Relaxed structures from a DFT study of interstitial H near the interface of amorphous HfO2 on amorphous SiO2

They can include metastable forms and reference structures, such as a clean host or a free molecule. Learned potentials proposed many of the starting structures, and made any amorphous part.

A periodic cell (HHf40O150Si35, charge +1), relaxed in r2SCAN:
226
Lattice="11 0 0 0 11 0 0 0 24.3671" pbc="T T T"
O 7.058 3.658 0.115
Hf 8.035 7.379 0.109
Si 8.05 2.363 0.193
Hf 3.251 10.788 0.315
O 0.815 8.654 0.487
O 1.178 3.335 0.568
Hf 4.317 7.617 0.93
O 7.138 1.202 0.953
O 9.369 2.838 1.069
Hf 10.623 4.72 1.104
Hf 10.808 10.267 1.218
O 6.238 8.077 1.255
O 1.525 0.321 1.362
O 9.023 8.78 1.364
O 8.708 5.895 1.478
Hf 7.212 10.053 1.458
O 3.982 0.891 1.917
O 3.364 9.3 1.916
O 9.234 0.224 2.122
Hf 2.327 2.268 2.106
O 0.606 6.018 2.234
O 4.357 3.333 2.464
O 3.45 6.745 2.512
Hf 5.747 1.919 2.734
O 5.815 10.737 2.943
O 7.481 2.989 3.009
O 0.2 9.128 2.953
O 0.406 1.97 3.106
Hf 9.398 2.066 3.086
O 2.034 4.001 3.142
O 9.859 4.205 3.197
Hf 7.864 5.009 3.194
Hf 1.659 7.687 3.233
O 7.618 9.211 3.304
Hf 9.366 8.248 3.387
Hf 3.69 10.506 3.543
Hf 3.88 5.001 3.62
O 5.963 5.455 3.625
H 8.536 10.954 3.58
O 2.595 1.131 3.99
O 8.202 0.54 4.304
Hf 0.453 5.035 4.256
O 8.34 6.662 4.31
O 10.917 7.114 4.405
O 2.709 8.838 4.506
O 5.421 1.661 4.657
O 2.174 6.089 4.673
Hf 6.605 10.006 4.9
Hf 1.085 1.859 5.13
O 9.945 2.237 5.2
O 3.915 3.88 5.332
O 9.282 9.073 5.298
O 4.651 10.177 5.259
O 7.653 4.407 5.435
O 6.106 8.125 5.409
O 1.299 3.81 5.649
O 4.451 6.277 5.585
Hf 6.495 6.152 5.692
O 0.274 0.089 5.795
O 10.21 5.258 5.984
Hf 4.071 8.336 6.138
Hf 9.189 0.273 6.17
Hf 9.83 7.254 6.206
Hf 4.45 2.185 6.343
Hf 9.097 3.601 6.567
Hf 2.764 5.144 6.574
O 2.445 1.609 6.684
O 7.269 10.637 6.67
O 8.036 6.763 7.029
O 0.455 7.975 7.14
O 8.354 1.803 7.157
O 2.745 9.691 7.38
Hf 0.792 9.995 7.389
O 4.887 0.549 7.548
O 3.171 6.984 7.481
O 5.911 2.882 7.583
O 9.734 10.285 7.826
O 0.022 3.04 7.938
O 3.415 3.673 7.938
O 5.074 8.729 7.871
O 1.26 5.461 8.003
O 5.83 5.747 8.039
Hf 6.74 0.999 8.261
O 8.798 4.225 8.473
Hf 1.831 2.225 8.552
O 0.822 0.476 8.765
Hf 1.685 7.353 8.814
Hf 7.793 6.03 8.925
Hf 4.037 10.309 8.959
Hf 5.099 4.002 9.231
Hf 10.819 4.603 9.214
O 9.799 6.477 9.223
Hf 4.904 7.344 9.319
O 3.327 1.236 9.508
O 0.442 8.924 9.534
O 6.105 10.429 9.587
O 8.432 1.153 9.66
O 3.191 8.455 9.668
O 6.943 7.596 9.777
Hf 10.035 10.848 9.805
O 3.794 5.764 9.913
O 5.967 2.195 10.03
O 6.86 4.64 10.181
O 1.369 3.503 10.268
O 1.066 6.233 10.492
Hf 7.962 2.941 10.595
O 9.061 9.255 10.66
O 9.837 3.701 10.886
Hf 10.407 7.666 10.874
O 3.985 3.614 11
Hf 7.046 9.329 11.008
O 10.785 0.883 11.244
O 5.128 8.295 11.278
O 3.9 10.551 11.251
Hf 4.173 1.641 11.398
Hf 2.598 5.043 11.459
Hf 0.256 2.623 11.926
O 8.983 6.627 11.877
O 7.357 10.894 12.137
Si 4.187 9.271 12.196
O 2.354 1.876 12.331
O 7.829 2.45 12.45
O 0.356 7.922 12.548
O 5.421 1.538 12.894
Si 6.991 1.178 13.039
O 1.058 4.351 12.964
O 3.503 5.902 12.982
O 7.274 8.196 12.974
O 2.936 8.675 13.019
Si 8.409 7.039 13.31
O 5.237 9.72 13.384
O 0.335 1.931 13.808
Si 1.858 1.433 13.851
O 2.003 10.862 13.996
O 7.721 5.84 14.136
Si 0.072 7.631 14.104
O 9.677 4.164 14.237
Si 6.179 8.657 14.151
O 9.465 7.791 14.289
Si 0.269 4.585 14.419
Si 4.333 6.032 14.36
O 5.375 7.296 14.412
Si 2.325 9.352 14.378
O 7.421 0.904 14.568
O 5.075 4.6 14.582
O 0.459 6.167 14.622
O 2.82 2.186 14.884
O 0.977 8.671 14.931
Si 8.419 4.744 15.116
O 7.057 9.375 15.303
O 3.423 9.306 15.561
O 7.237 3.792 15.72
O 3.469 6.284 15.725
Si 7.666 10.852 15.746
O 0.731 3.921 15.813
Si 5.62 3.908 15.952
O 9.218 10.936 16.232
O 4.961 2.456 16.277
Si 3.407 2.014 16.38
O 9.142 5.441 16.38
O 0.31 1.474 16.841
O 3.089 0.524 16.889
Si 3.37 9.955 17.042
O 6.845 0.282 17.06
Si 0.91 2.982 17.113
O 5.096 4.843 17.191
Si 4.201 6.21 17.18
Si 10.009 0.694 17.436
O 2.513 2.943 17.366
O 5.285 7.386 17.442
O 4.767 9.871 17.768
Si 8.921 5.74 17.943
O 2.366 9.087 17.961
O 9.155 1.844 18.235
O 7.588 6.56 18.151
Si 6.183 10.395 18.213
O 3.085 6.475 18.327
O 0.17 3.51 18.463
O 10.169 6.606 18.468
Si 6.43 7.541 18.577
O 7.021 9.052 18.565
O 10.368 10.604 18.583
O 8.719 4.376 18.775
Si 2.592 7.875 19.022
Si 9.699 3.139 19.059
O 6.004 0.302 19.515
O 1.201 7.603 19.727
Si 10.654 7.261 19.849
O 5.905 7.125 20.06
Si 9.904 10.237 20.092
O 3.628 8.36 20.189
O 9.867 8.63 20.227
O 8.445 10.815 20.471
Si 7.032 0.552 20.71
O 9.689 2.905 20.68
O 7.212 2.141 20.834
O 10.435 6.194 21.06
Si 4.721 7.558 21.077
O 10.968 10.916 21.121
Si 8.384 2.889 21.645
O 3.964 6.279 21.721
O 6.326 0.015 22.054
O 7.831 4.35 22.061
O 5.389 8.524 22.224
O 1.041 7.542 22.53
Si 0.441 0.347 22.591
O 1.003 1.883 22.613
Si 10.662 6.624 22.602
O 5.206 4.213 22.722
O 2.602 4.126 22.794
Si 3.888 5.151 22.895
Si 6.084 9.762 23.005
O 1.744 10.309 22.968
O 8.593 2.066 23.051
O 9.427 7.491 23.132
Si 6.694 4.614 23.197
Si 1.952 2.837 23.54
Si 1.631 8.675 23.481
O 10.79 5.386 23.648
O 6.755 6.151 23.619
O 10.408 0.003 23.76
O 7.458 9.351 23.779
O 3.204 8.623 23.86
O 3.058 1.844 24.21
O 3.929 5.94 24.306
O 5.219 10.29 24.302

A periodic cell (HHf40O150Si35, charge -1), relaxed in r2SCAN:
226
Lattice="11 0 0 0 11 0 0 0 24.3671" pbc="T T T"
O 7.02 3.884 0.036
Hf 8.081 7.416 0.145
Si 7.862 2.49 0.184
Hf 3.276 10.768 0.224
O 0.468 8.881 0.254
O 1.166 3.271 0.546
O 6.755 1.466 0.862
Hf 4.356 7.646 0.882
O 9.204 2.932 1.043
Hf 10.585 4.64 1.121
O 6.274 8.002 1.233
O 1.643 0.104 1.313
O 9.02 8.819 1.407
Hf 10.68 10.423 1.405
O 8.768 5.881 1.454
Hf 7.2 10.104 1.49
O 8.772 0.37 1.706
O 3.907 0.92 1.897
O 3.476 9.24 1.905
Hf 2.063 1.996 2.05
O 0.724 5.767 2.308
O 4.21 3.443 2.543
O 3.533 6.67 2.453
O 0.068 1.38 2.63
Hf 5.615 1.992 2.659
O 0.418 8.859 2.716
O 5.778 10.805 2.894
Hf 9.187 1.905 3.028
O 7.344 3.074 2.961
O 9.822 4.126 3.221
Hf 7.953 5.021 3.17
Hf 1.748 7.517 3.25
O 7.59 9.223 3.326
H 9.87 10.282 3.339
Hf 9.496 8.435 3.431
O 1.458 3.33 3.469
Hf 3.677 10.444 3.501
O 6.05 5.588 3.603
Hf 4.109 5.097 3.69
O 2.431 0.939 3.92
Hf 0.423 4.926 4.338
O 8.383 6.708 4.337
O 8.133 0.68 4.352
O 10.986 7.07 4.436
O 2.78 8.715 4.508
O 5.387 1.656 4.642
O 2.271 5.886 4.597
Hf 6.636 10.197 4.802
Hf 1.18 1.971 5.105
O 10.066 2.298 5.129
O 4.644 10.204 5.221
O 3.982 3.884 5.353
O 7.647 4.426 5.422
O 6.172 8.248 5.43
O 9.393 9.07 5.411
O 4.564 6.306 5.587
Hf 6.637 6.31 5.607
O 0.357 0.137 5.73
O 1.353 3.873 5.873
Hf 9.262 0.278 5.998
O 10.209 5.224 6.024
Hf 4.166 8.379 6.135
Hf 9.883 7.245 6.21
Hf 4.544 2.199 6.356
Hf 9.058 3.576 6.523
O 2.521 1.638 6.646
Hf 2.835 5.139 6.599
O 7.337 10.625 6.662
O 8.458 1.766 7.125
O 8.078 6.769 7.062
O 0.503 7.984 7.164
Hf 0.846 10.022 7.276
O 2.812 9.713 7.367
O 4.953 0.543 7.549
O 3.194 7.014 7.453
O 6.017 2.86 7.625
O 9.832 10.348 7.783
O 5.126 8.728 7.915
O 0.066 2.985 8.02
O 3.497 3.675 7.968
O 1.314 5.472 8.05
Hf 6.856 0.923 8.205
O 5.837 5.742 8.164
O 8.836 4.218 8.441
Hf 1.89 2.221 8.525
O 0.966 0.423 8.73
Hf 1.73 7.374 8.818
Hf 7.818 5.997 8.944
Hf 4.071 10.325 8.947
Hf 10.854 4.588 9.2
Hf 5.163 3.987 9.257
O 9.817 6.458 9.261
Hf 4.947 7.35 9.349
O 3.396 1.265 9.519
O 0.457 8.912 9.586
O 6.163 10.418 9.59
O 8.475 1.098 9.654
O 3.226 8.481 9.681
Hf 10.141 10.788 9.742
O 6.987 7.572 9.827
O 3.788 5.796 9.943
O 6.003 2.18 10.094
O 6.941 4.595 10.218
O 1.429 3.522 10.283
O 1.093 6.25 10.517
Hf 8.008 2.873 10.594
O 9.105 9.256 10.667
O 9.87 3.691 10.882
Hf 10.435 7.64 10.887
O 4.037 3.639 11.031
Hf 7.099 9.334 10.992
O 10.854 0.901 11.166
O 5.169 8.31 11.308
O 3.953 10.576 11.265
Hf 4.251 1.663 11.397
Hf 2.616 5.055 11.447
Hf 0.303 2.621 11.888
O 8.998 6.625 11.92
Si 4.218 9.291 12.201
O 7.358 10.862 12.191
O 2.404 1.883 12.336
O 7.894 2.406 12.464
O 0.373 7.886 12.581
O 5.46 1.553 12.941
O 1.046 4.351 12.988
O 3.501 5.911 13.005
O 7.284 8.201 13.008
O 2.941 8.695 12.993
Si 7.024 1.167 13.069
Si 8.417 7.047 13.34
O 5.226 9.726 13.432
Si 1.874 1.438 13.833
O 0.348 1.925 13.781
O 1.994 10.866 14.005
Si 0.08 7.606 14.13
O 7.719 5.854 14.174
Si 6.182 8.661 14.168
O 9.66 4.158 14.281
O 9.476 7.79 14.327
Si 0.259 4.564 14.435
Si 4.33 6.04 14.373
O 5.378 7.298 14.438
Si 2.324 9.351 14.354
O 7.459 0.902 14.607
O 5.073 4.609 14.608
O 0.448 6.145 14.676
O 2.815 2.189 14.893
O 0.995 8.655 14.938
Si 8.414 4.757 15.152
O 7.054 9.372 15.336
O 3.423 9.305 15.537
O 3.461 6.287 15.74
O 7.228 3.809 15.762
O 0.709 3.886 15.834
Si 7.676 10.84 15.78
Si 5.609 3.914 15.976
O 4.955 2.458 16.293
O 9.225 10.89 16.284
Si 3.4 2.015 16.384
O 9.133 5.46 16.416
O 3.093 0.523 16.888
O 0.31 1.439 16.879
Si 3.368 9.952 17.013
O 6.857 0.286 17.094
Si 0.896 2.955 17.136
O 5.063 4.834 17.219
Si 4.182 6.211 17.197
O 2.502 2.93 17.381
Si 10.005 0.669 17.483
O 5.284 7.368 17.455
O 4.775 9.85 17.712
O 2.351 9.098 17.927
Si 8.917 5.743 17.982
O 9.136 1.84 18.23
O 7.576 6.547 18.203
Si 6.165 10.385 18.221
O 3.06 6.495 18.332
O 0.161 3.48 18.491
O 10.156 6.614 18.51
Si 6.415 7.534 18.602
O 7.006 9.044 18.573
O 10.358 10.616 18.664
O 8.719 4.366 18.789
Si 2.571 7.906 19.012
Si 9.681 3.118 19.08
O 5.923 0.272 19.526
O 1.181 7.658 19.72
Si 10.646 7.27 19.896
O 5.874 7.137 20.078
O 3.627 8.421 20.142
Si 9.845 10.239 20.163
O 9.838 8.628 20.271
O 8.353 10.786 20.451
Si 6.959 0.549 20.718
O 9.635 2.861 20.69
O 7.15 2.139 20.784
O 10.475 6.176 21.081
Si 4.675 7.597 21.07
O 10.822 10.942 21.239
Si 8.301 2.9 21.628
O 3.858 6.335 21.66
O 7.807 4.402 21.942
O 6.265 0.02 22.069
O 5.328 8.549 22.226
O 1.009 1.972 22.5
O 1.063 7.539 22.524
O 5.217 4.337 22.576
Si 10.696 6.613 22.638
Si 0.417 0.448 22.655
O 2.613 4.148 22.785
Si 3.869 5.202 22.838
O 1.734 10.388 22.888
O 8.414 2.111 23.049
Si 6.102 9.742 23.016
Si 6.694 4.771 23.078
O 9.434 7.458 23.119
Si 1.957 2.845 23.497
O 6.79 6.312 23.455
Si 1.501 8.776 23.454
O 10.836 5.378 23.683
O 7.49 9.358 23.749
O 10.482 0.307 23.923
O 3.068 8.668 23.9
O 3.032 1.789 24.107
O 3.949 5.983 24.236
O 5.242 10.196 24.334

A periodic cell (HHf40O150Si35, charge -1), relaxed in r2SCAN:
226
Lattice="11 0 0 0 11 0 0 0 24.3671" pbc="T T T"
O 7.053 3.679 0.059
Hf 8.024 7.368 0.124
Si 8.02 2.365 0.179
Hf 3.271 10.764 0.279
O 0.776 8.672 0.47
O 1.177 3.302 0.562
O 7.064 1.233 0.917
Hf 4.314 7.606 0.94
O 9.33 2.794 1.06
Hf 10.586 4.672 1.156
O 6.234 8.027 1.206
O 1.553 0.28 1.283
Hf 10.802 10.288 1.258
O 8.682 5.84 1.412
O 9.043 8.718 1.386
Hf 7.295 10.091 1.498
O 3.956 0.882 1.892
O 3.396 9.291 1.898
O 9.105 0.156 1.99
Hf 2.267 2.18 2.088
O 0.63 5.954 2.268
O 4.335 3.342 2.413
O 3.436 6.716 2.502
Hf 5.715 1.916 2.696
O 5.815 10.755 2.895
O 0.276 1.706 2.975
O 7.426 2.982 2.967
O 0.217 9.13 2.958
Hf 9.28 1.903 3.115
O 9.8 4.209 3.146
Hf 7.878 4.976 3.148
O 2.013 3.841 3.252
Hf 1.649 7.643 3.269
O 7.559 9.139 3.295
Hf 9.359 8.293 3.435
Hf 3.676 10.501 3.537
Hf 3.89 4.967 3.603
O 5.946 5.476 3.581
O 2.546 1.104 3.947
O 8.156 0.552 4.326
H 0.101 3.298 4.333
Hf 0.487 4.982 4.325
O 8.323 6.661 4.265
O 10.899 7.128 4.435
O 2.722 8.832 4.503
O 5.381 1.658 4.63
O 2.22 6.077 4.662
Hf 6.653 10.121 4.829
Hf 1.062 2.02 5.037
O 9.835 2.166 5.243
O 4.666 10.21 5.23
O 4.038 3.942 5.35
O 9.278 9.066 5.336
O 7.627 4.413 5.397
O 6.154 8.205 5.418
Hf 6.526 6.234 5.572
O 4.497 6.357 5.606
O 0.279 0.169 5.697
O 1.475 3.913 5.852
O 10.207 5.241 6.03
Hf 9.158 0.318 6.088
Hf 4.134 8.392 6.143
Hf 9.849 7.253 6.233
Hf 4.472 2.203 6.34
Hf 9.035 3.599 6.54
O 2.472 1.64 6.641
Hf 2.853 5.189 6.611
O 7.259 10.645 6.693
O 8.025 6.74 7.011
O 0.462 8.036 7.148
O 8.351 1.813 7.211
Hf 0.813 10.086 7.237
O 2.763 9.718 7.372
O 3.202 7.056 7.518
O 4.883 0.567 7.553
O 5.931 2.882 7.616
O 9.795 10.308 7.783
O 5.094 8.772 7.9
O 0.028 3.044 7.966
O 3.456 3.696 7.968
O 1.287 5.527 8.039
O 5.792 5.752 8.13
Hf 6.761 0.969 8.247
Hf 1.851 2.252 8.478
O 8.799 4.235 8.465
O 0.886 0.469 8.701
Hf 1.678 7.426 8.807
Hf 7.771 6.019 8.912
Hf 4.01 10.344 8.954
Hf 10.83 4.628 9.182
O 9.78 6.498 9.22
Hf 5.12 4.007 9.257
Hf 4.894 7.369 9.32
O 3.326 1.275 9.52
O 0.419 8.943 9.61
O 6.088 10.44 9.612
O 8.433 1.095 9.681
O 3.185 8.505 9.695
Hf 10.098 10.791 9.746
O 6.939 7.592 9.795
O 3.784 5.799 9.954
O 5.968 2.193 10.073
O 6.899 4.617 10.202
O 1.395 3.548 10.261
O 1.058 6.278 10.505
Hf 7.992 2.903 10.572
O 9.054 9.255 10.662
O 9.852 3.704 10.87
Hf 10.395 7.655 10.882
O 3.995 3.641 11.035
Hf 7.049 9.341 10.986
O 10.831 0.895 11.168
O 5.127 8.313 11.303
O 3.897 10.582 11.277
Hf 4.207 1.666 11.388
Hf 2.588 5.071 11.44
Hf 0.284 2.625 11.864
O 8.971 6.616 11.909
Si 4.175 9.291 12.2
O 7.33 10.86 12.193
O 2.371 1.878 12.333
O 7.859 2.42 12.439
O 0.328 7.92 12.576
O 5.43 1.56 12.922
Si 6.994 1.179 13.048
O 1.032 4.358 12.961
O 3.474 5.912 13.013
O 7.251 8.191 12.989
O 2.907 8.692 13.007
Si 8.385 7.039 13.326
O 5.193 9.724 13.427
Si 1.836 1.431 13.827
O 0.322 1.95 13.772
O 1.925 10.856 14.002
Si 0.042 7.614 14.121
O 7.695 5.842 14.162
Si 6.158 8.662 14.154
O 9.648 4.152 14.259
O 9.437 7.784 14.321
Si 0.245 4.565 14.406
Si 4.314 6.037 14.374
O 5.359 7.299 14.442
Si 2.281 9.35 14.362
O 7.426 0.923 14.59
O 5.06 4.604 14.602
O 0.42 6.148 14.644
O 2.8 2.147 14.891
O 0.958 8.646 14.951
Si 8.401 4.746 15.131
O 7.044 9.381 15.307
O 3.379 9.314 15.548
O 7.223 3.79 15.741
Si 7.673 10.848 15.743
O 0.716 3.903 15.806
O 3.463 6.277 15.755
Si 5.606 3.896 15.958
O 9.233 10.908 16.217
O 4.952 2.439 16.272
Si 3.398 1.995 16.379
O 9.124 5.444 16.396
O 0.32 1.45 16.829
O 3.093 0.517 16.93
Si 3.37 9.943 17.031
O 6.888 0.272 17.085
Si 0.906 2.965 17.098
O 5.079 4.811 17.213
Si 4.203 6.189 17.202
Si 10.022 0.665 17.423
O 2.509 2.938 17.358
O 5.309 7.344 17.46
O 4.801 9.837 17.683
Si 8.935 5.718 17.965
O 2.389 9.078 17.977
O 9.165 1.814 18.217
O 7.614 6.544 18.213
Si 6.189 10.367 18.202
O 3.096 6.466 18.354
O 0.173 3.481 18.457
O 10.198 6.562 18.491
Si 6.438 7.513 18.607
O 7.019 9.026 18.577
O 10.388 10.578 18.57
O 8.723 4.339 18.768
Si 2.606 7.87 19.044
Si 9.703 3.103 19.054
O 5.971 0.258 19.51
O 1.213 7.596 19.742
Si 10.668 7.234 19.875
O 5.901 7.098 20.08
Si 9.909 10.216 20.081
O 3.65 8.368 20.194
O 9.873 8.609 20.212
O 8.436 10.786 20.411
Si 7.028 0.522 20.686
O 9.69 2.863 20.669
O 7.217 2.111 20.778
O 10.444 6.171 21.08
Si 4.727 7.555 21.104
O 10.949 10.91 21.115
Si 8.37 2.86 21.624
O 3.939 6.287 21.724
O 7.817 4.328 21.992
O 6.354 10.994 22.039
O 5.415 8.522 22.225
O 1.032 7.514 22.542
Si 0.442 0.33 22.593
O 0.998 1.871 22.591
Si 10.648 6.599 22.64
O 5.204 4.22 22.667
O 2.597 4.116 22.785
Si 3.882 5.142 22.893
O 1.744 10.283 22.924
O 8.554 2.045 23.027
Si 6.115 9.757 23.02
Si 6.696 4.625 23.141
O 9.412 7.485 23.121
Si 1.951 2.818 23.531
O 6.772 6.165 23.527
Si 1.611 8.665 23.484
O 10.771 5.363 23.676
O 7.486 9.37 23.797
O 10.418 10.991 23.761
O 3.188 8.598 23.85
O 3.07 1.817 24.15
O 3.943 5.918 24.301
O 5.215 10.293 24.265

A periodic cell (HHf40O150Si35, charge -1), relaxed in r2SCAN:
226
Lattice="11 0 0 0 11 0 0 0 24.3671" pbc="T T T"
O 7.101 3.799 0.065
Hf 8.02 7.436 0.131
Si 8.027 2.453 0.179
Hf 3.345 10.806 0.227
O 0.746 8.834 0.49
O 1.22 3.342 0.57
O 7.029 1.347 0.878
Hf 4.275 7.643 0.982
O 9.333 2.872 1.078
Hf 10.667 4.684 1.2
O 6.204 8.058 1.154
O 1.649 0.322 1.251
O 9.041 8.821 1.337
Hf 7.283 10.17 1.438
Hf 10.824 10.449 1.37
O 8.717 6.034 1.6
O 4.039 0.972 1.846
O 3.567 9.434 1.83
O 9.005 0.224 1.957
Hf 2.265 2.143 2.057
O 0.688 5.901 2.345
O 4.15 3.455 2.486
O 3.387 6.766 2.554
Hf 5.662 2.051 2.657
O 0.18 1.464 2.897
O 5.941 10.887 2.922
O 7.401 3.046 2.968
O 0.145 9.12 2.975
Hf 9.255 1.932 3.108
O 9.808 4.175 3.219
Hf 7.881 5.015 3.219
O 7.508 9.085 3.21
Hf 9.289 8.202 3.311
O 1.557 3.515 3.412
Hf 1.577 7.755 3.545
Hf 3.895 10.555 3.509
O 5.94 5.48 3.618
Hf 3.96 5.129 3.685
O 2.564 1.017 3.885
O 3.14 8.789 4.309
O 8.222 0.594 4.365
Hf 0.375 4.979 4.365
O 8.251 6.655 4.39
O 10.748 7.015 4.37
O 5.285 1.767 4.561
O 2.129 6.048 4.732
Hf 6.795 10.031 4.846
Hf 1.143 1.986 4.965
O 10.001 2.384 5.153
H 1.113 8.756 5.235
O 9.194 9.065 5.228
O 3.865 3.909 5.33
O 4.847 10.242 5.259
O 7.617 4.391 5.439
O 6.197 8.14 5.475
O 0.259 0.217 5.597
O 4.478 6.295 5.58
Hf 6.525 6.18 5.723
O 1.272 3.864 5.846
Hf 9.229 0.366 6.078
O 10.166 5.287 6.081
Hf 4.182 8.384 6.108
Hf 9.752 7.298 6.201
Hf 4.46 2.213 6.328
O 2.457 1.631 6.564
Hf 9.064 3.615 6.57
Hf 2.753 5.142 6.631
O 7.347 10.616 6.715
Hf 0.856 9.876 6.925
O 8.031 6.739 7.104
O 8.387 1.818 7.155
O 2.805 9.683 7.248
O 0.345 7.886 7.278
O 4.881 0.562 7.535
O 3.153 7.023 7.467
O 5.947 2.87 7.579
O 9.873 10.183 7.651
O 3.437 3.63 7.936
O 5.102 8.732 7.905
O 10.995 2.977 8.016
O 1.282 5.444 8.09
O 5.809 5.726 8.08
Hf 6.773 0.929 8.216
O 0.958 0.305 8.484
Hf 1.799 2.123 8.455
O 8.786 4.177 8.507
Hf 1.666 7.357 8.842
Hf 3.991 10.316 8.909
Hf 7.782 5.972 8.986
Hf 5.111 3.961 9.221
Hf 10.828 4.562 9.24
O 9.76 6.401 9.347
Hf 4.885 7.341 9.321
O 3.312 1.233 9.506
O 8.453 1.025 9.612
O 3.176 8.487 9.649
O 6.072 10.417 9.587
Hf 10.207 10.662 9.607
O 0.436 8.876 9.684
O 6.918 7.542 9.824
O 3.762 5.766 9.921
O 5.97 2.146 10.028
O 6.871 4.562 10.2
O 1.404 3.49 10.266
Hf 8.001 2.83 10.512
O 1.066 6.233 10.553
O 9.055 9.213 10.602
O 10.963 0.873 10.938
O 9.85 3.629 10.89
Hf 10.39 7.618 10.937
O 4.01 3.599 11.001
Hf 7.06 9.326 10.954
O 5.118 8.293 11.29
O 3.877 10.549 11.265
Hf 4.216 1.623 11.367
Hf 2.586 5.004 11.431
Hf 0.293 2.537 11.84
O 8.992 6.584 11.999
Si 4.175 9.269 12.195
O 7.336 10.824 12.172
O 2.397 1.847 12.333
O 7.886 2.365 12.388
O 0.325 7.971 12.611
O 5.448 1.537 12.895
O 1.008 4.292 12.946
Si 7.011 1.148 13.021
O 3.466 5.856 12.997
O 7.262 8.186 12.996
O 2.935 8.64 13.028
Si 8.395 7.053 13.395
O 5.195 9.721 13.412
O 0.312 1.816 13.721
Si 1.854 1.384 13.818
O 2.012 10.818 14.017
Si 0.051 7.627 14.149
Si 6.148 8.651 14.141
O 9.622 4.14 14.264
O 7.699 5.878 14.256
Si 0.222 4.553 14.377
Si 4.308 6.016 14.354
O 5.339 7.288 14.4
O 9.45 7.816 14.377
Si 2.333 9.307 14.39
O 7.462 0.897 14.558
O 5.071 4.597 14.599
O 0.411 6.133 14.604
O 2.771 2.157 14.884
O 1.005 8.618 14.99
Si 8.405 4.74 15.173
O 7.024 9.362 15.306
O 3.431 9.28 15.582
O 3.453 6.268 15.731
Si 7.639 10.836 15.738
O 7.219 3.787 15.773
O 0.706 3.876 15.764
Si 5.598 3.903 15.969
O 4.923 2.455 16.278
O 9.174 10.883 16.29
Si 3.373 1.999 16.37
O 9.166 5.402 16.438
O 0.273 1.452 16.822
O 3.077 0.509 16.894
O 6.766 0.29 17.012
Si 0.872 2.963 17.076
Si 3.348 9.939 17.054
O 5.073 4.834 17.212
Si 4.197 6.213 17.178
O 2.472 2.925 17.355
O 5.3 7.379 17.408
Si 9.993 0.668 17.456
O 4.724 9.854 17.822
Si 8.921 5.727 17.991
O 2.326 9.082 17.965
O 9.134 1.823 18.241
O 7.598 6.574 18.159
Si 6.154 10.404 18.193
O 3.097 6.493 18.333
O 0.131 3.509 18.418
O 10.165 6.573 18.549
O 7.016 9.069 18.521
Si 6.429 7.556 18.557
O 10.415 10.614 18.615
O 8.682 4.356 18.805
Si 2.587 7.883 19.036
Si 9.68 3.125 19.056
O 6.008 0.334 19.479
O 1.216 7.575 19.759
Si 10.668 7.245 19.921
O 5.895 7.157 20.036
Si 9.925 10.244 20.122
O 3.631 8.399 20.175
O 9.901 8.636 20.255
O 8.441 10.802 20.409
Si 7.053 0.575 20.665
O 9.717 2.9 20.672
O 7.251 2.159 20.77
O 10.467 6.192 21.138
Si 4.727 7.605 21.073
O 10.92 10.954 21.185
Si 8.394 2.915 21.621
O 3.964 6.332 21.71
O 6.363 0.046 22.006
O 7.831 4.384 21.968
O 5.407 8.587 22.183
Si 0.453 0.406 22.64
O 1.02 1.944 22.586
O 1.041 7.569 22.604
O 5.224 4.275 22.673
Si 10.667 6.648 22.69
O 2.61 4.183 22.774
Si 3.901 5.201 22.889
O 1.76 10.355 22.925
O 8.572 2.123 23.035
Si 6.14 9.8 22.976
Si 6.719 4.698 23.119
O 9.421 7.524 23.142
Si 1.99 2.875 23.518
O 6.804 6.236 23.491
Si 1.595 8.754 23.525
O 10.779 5.423 23.749
O 7.507 9.398 23.745
O 10.463 0.136 23.855
O 3.182 8.658 23.867
O 3.113 1.88 24.124
O 5.293 10.378 24.236
O 3.945 5.969 24.299
